Relaxed structures from a DFT study of the reaction GeH4(g) → GeH3* + H* (dissociative adsorption) at the two atoms of one dimer (bare Si and bare Si) on clean Si(001)-2×1, with one Sb atom just under the site

They can include metastable forms and reference structures, such as a clean host or a free molecule. Learned potentials proposed many of the starting structures, and made any amorphous part.

A slab (GeH36SbSi111, net moment 1 μB), relaxed in r2SCAN+rVV10 with the first 64 atoms held:
149
Lattice="15.3748 0 0 0 15.3748 0 0 0 25" pbc="T T F"
H 1.922 0.789 6
H 5.766 0.789 6
H 9.609 0.789 6
H 13.453 0.789 6
H 1.922 3.055 6
H 5.766 3.055 6
H 9.609 3.055 6
H 13.453 3.055 6
H 1.922 4.633 6
H 5.766 4.633 6
H 9.609 4.633 6
H 13.453 4.633 6
H 1.922 6.899 6
H 5.766 6.899 6
H 9.609 6.899 6
H 13.453 6.899 6
H 1.922 8.476 6
H 5.766 8.476 6
H 9.609 8.476 6
H 13.453 8.476 6
H 1.922 10.742 6
H 5.766 10.742 6
H 9.609 10.742 6
H 13.453 10.742 6
H 1.922 12.32 6
H 5.766 12.32 6
H 9.609 12.32 6
H 13.453 12.32 6
H 1.922 14.586 6
H 5.766 14.586 6
H 9.609 14.586 6
H 13.453 14.586 6
Si 1.922 1.922 6.968
Si 5.766 1.922 6.968
Si 9.609 1.922 6.968
Si 13.453 1.922 6.968
Si 1.922 5.766 6.968
Si 5.766 5.766 6.968
Si 9.609 5.766 6.968
Si 13.453 5.766 6.968
Si 1.922 9.609 6.968
Si 5.766 9.609 6.968
Si 9.609 9.609 6.968
Si 13.453 9.609 6.968
Si 1.922 13.453 6.968
Si 5.766 13.453 6.968
Si 9.609 13.453 6.968
Si 13.453 13.453 6.968
Si 0 1.922 8.327
Si 3.844 1.922 8.327
Si 7.687 1.922 8.327
Si 11.531 1.922 8.327
Si 0 5.766 8.327
Si 3.844 5.766 8.327
Si 7.687 5.766 8.327
Si 11.531 5.766 8.327
Si 0 9.609 8.327
Si 3.844 9.609 8.327
Si 7.687 9.609 8.327
Si 11.531 9.609 8.327
Si 0 13.453 8.327
Si 3.844 13.453 8.327
Si 7.687 13.453 8.327
Si 11.531 13.453 8.327
Si 3.861 0.001 9.689
Si 7.627 0.001 9.682
Si 11.552 0.001 9.683
Si 15.315 -0.001 9.678
Si 3.883 3.839 9.681
Si 7.667 3.844 9.685
Si 11.581 3.841 9.685
Si 15.344 3.842 9.684
Si 3.862 7.691 9.675
Si 7.633 7.684 9.683
Si 11.559 7.69 9.679
Si 15.317 7.688 9.681
Si 3.906 11.529 9.692
Si 7.677 11.532 9.691
Si 11.587 11.532 9.683
Si 15.36 11.533 9.686
Si 1.89 -0.001 10.944
Si 9.583 0 10.936
Si 1.901 7.693 10.934
Si 9.594 7.713 10.934
Si 1.93 3.844 10.953
Si 9.626 3.842 10.958
Si 1.949 11.529 10.956
Si 9.641 11.522 10.959
Si 5.779 3.813 11.124
Si 13.467 3.843 11.141
Si 5.738 7.715 11.13
Si 13.434 7.691 11.141
Si 5.8 11.521 11.15
Si 13.479 11.535 11.131
Si 5.743 15.369 11.146
Si 13.432 15.369 11.135
Si 9.72 5.787 12.228
Si 1.919 1.919 12.273
Si 9.617 1.913 12.279
Si 1.921 5.778 12.255
Si 1.963 9.6 12.27
Si 9.644 9.609 12.292
Si 1.925 13.456 12.277
Si 9.616 13.459 12.267
Si 13.464 1.913 12.541
Si 5.613 5.756 12.465
Si 13.42 5.764 12.548
Si 13.432 9.621 12.537
Si 13.462 13.452 12.546
Si 5.77 1.912 12.565
Si 5.795 9.61 12.581
Si 5.781 13.447 12.554
Si 0.104 9.569 13.742
Si 7.803 1.74 13.823
Si 0.104 1.798 13.816
Si 3.735 2.015 13.806
Si 11.447 2.002 13.802
Si 3.672 5.693 13.806
Si 0.088 5.807 13.752
Si 11.412 5.752 13.834
Si 7.838 9.499 13.83
Si 3.746 9.671 13.801
Si 11.423 9.651 13.808
Si 11.439 13.345 13.8
Si 3.75 13.352 13.806
Si 7.81 13.545 13.805
Si 0.108 13.567 13.814
Sb 7.764 5.9 13.924
Si 1.017 3.812 14.53
Si 8.722 11.529 14.512
Si 1.029 11.556 14.531
Si 2.851 15.366 14.545
Si 10.546 15.357 14.547
Si 8.816 3.67 14.609
Si 3.15 7.692 14.911
Si 0.763 7.69 15.011
Si 10.832 7.721 15.028
Si 3.228 3.842 15.24
Si 11.025 3.848 15.24
Si 3.241 11.518 15.224
Si 10.934 11.513 15.221
Si 8.322 15.327 15.294
Si 0.628 15.37 15.279
Si 8.42 7.886 15.523
H 11.532 7.7 16.35
Ge 15.148 7.691 17.181
H 14.259 6.46 17.338
H 14.29 8.942 17.351
H 0.843 7.671 18.265
